Relaxed structures: In0.1875Al0.125Ga0.6875As/Al0.1875Ga0.8125As0.8125P0.1875 on GaAs(001)

Each layer is strained to the substrate's lattice, and an alloy is one quasirandom cell.

A superlattice of the two layers (Al7As43Ga36In5P5), relaxed in r2SCAN:
96
Lattice="7.9917 0 0 0 7.9917 0 0 0 34.1743" pbc="T T T"
In 0.002 0.045 0.746
Ga 7.98 3.95 0.688
In 3.992 0.002 0.801
Ga 4.006 3.991 0.773
As 1.963 3.984 2.159
As 6.026 3.983 2.178
As 1.979 0.005 2.397
As 6.01 0.005 2.393
Ga 1.973 2.057 3.691
Ga 6.016 2.051 3.697
Ga 1.959 5.93 3.674
Ga 6.027 5.935 3.678
As 3.993 5.885 5.031
As 3.993 2.102 5.055
As 7.989 5.978 5.148
As 0 2.008 5.153
Ga 3.995 4.001 6.55
Ga 0 3.995 6.564
Al 0 7.987 6.581
In 3.992 7.983 6.56
As 2 3.988 7.964
As 5.991 3.996 7.964
As 1.903 7.986 8.103
As 6.083 7.989 8.102
Al 1.984 2.041 9.441
Ga 6.008 2.05 9.445
Ga 1.983 5.934 9.439
Ga 6.008 5.939 9.443
As 3.992 2.094 10.829
As 3.994 5.902 10.831
As 0.004 2.112 10.864
As 0.001 5.882 10.865
In 3.999 0.002 12.354
In 7.989 0 12.364
Ga 0.003 3.998 12.398
Ga 3.993 3.997 12.356
As 2.01 3.999 13.824
As 5.982 4 13.805
As 2.004 0 13.978
As 5.989 7.99 13.982
Ga 2.004 2.029 15.305
Ga 5.991 2.042 15.291
Ga 2.008 5.967 15.312
Ga 5.986 5.951 15.3
As 4.004 2.019 16.717
As 7.986 2.018 16.707
As 4.004 5.977 16.738
As 7.986 5.977 16.711
Ga 4.045 0.013 18.133
Al 7.946 0.003 18.105
Al 0.004 3.997 18.122
Ga 3.994 3.986 18.152
As 1.989 0.011 19.487
P 6.006 0.01 19.493
As 1.986 3.988 19.549
As 6.007 3.988 19.527
Ga 6.036 1.948 20.897
Ga 1.955 1.975 20.949
Ga 1.997 6.019 20.911
Ga 5.996 6.047 20.859
As 4.012 1.98 22.29
P 7.974 1.978 22.292
As 4.013 6.015 22.29
As 7.975 6.012 22.295
Al 7.982 3.95 23.633
Ga 4.044 0.004 23.718
Ga 7.947 0.044 23.681
Ga 4.005 3.995 23.673
As 1.993 0.008 25.056
P 6.002 0.009 25.058
As 1.989 3.99 25.066
As 6.004 3.991 25.068
Ga 5.993 1.947 26.43
Ga 6 6.049 26.421
Ga 1.999 1.983 26.48
Ga 1.993 6.011 26.469
As 4.013 1.969 27.864
As 7.974 1.968 27.867
As 4.013 6.025 27.863
As 7.975 6.027 27.865
Ga 4.01 3.991 29.226
Al 7.977 3.998 29.211
Ga 4.043 0.008 29.332
Al 7.947 0.001 29.323
As 1.991 3.99 30.603
As 6 3.992 30.628
As 1.994 0.009 30.702
P 6 0.009 30.706
Ga 2.004 5.956 32.048
Ga 5.989 6.005 32.02
Ga 1.959 2.039 32.082
Ga 6.03 1.994 32.054
As 4.002 2.08 33.44
P 7.984 2.078 33.415
As 4.004 5.911 33.445
As 7.985 5.918 33.424
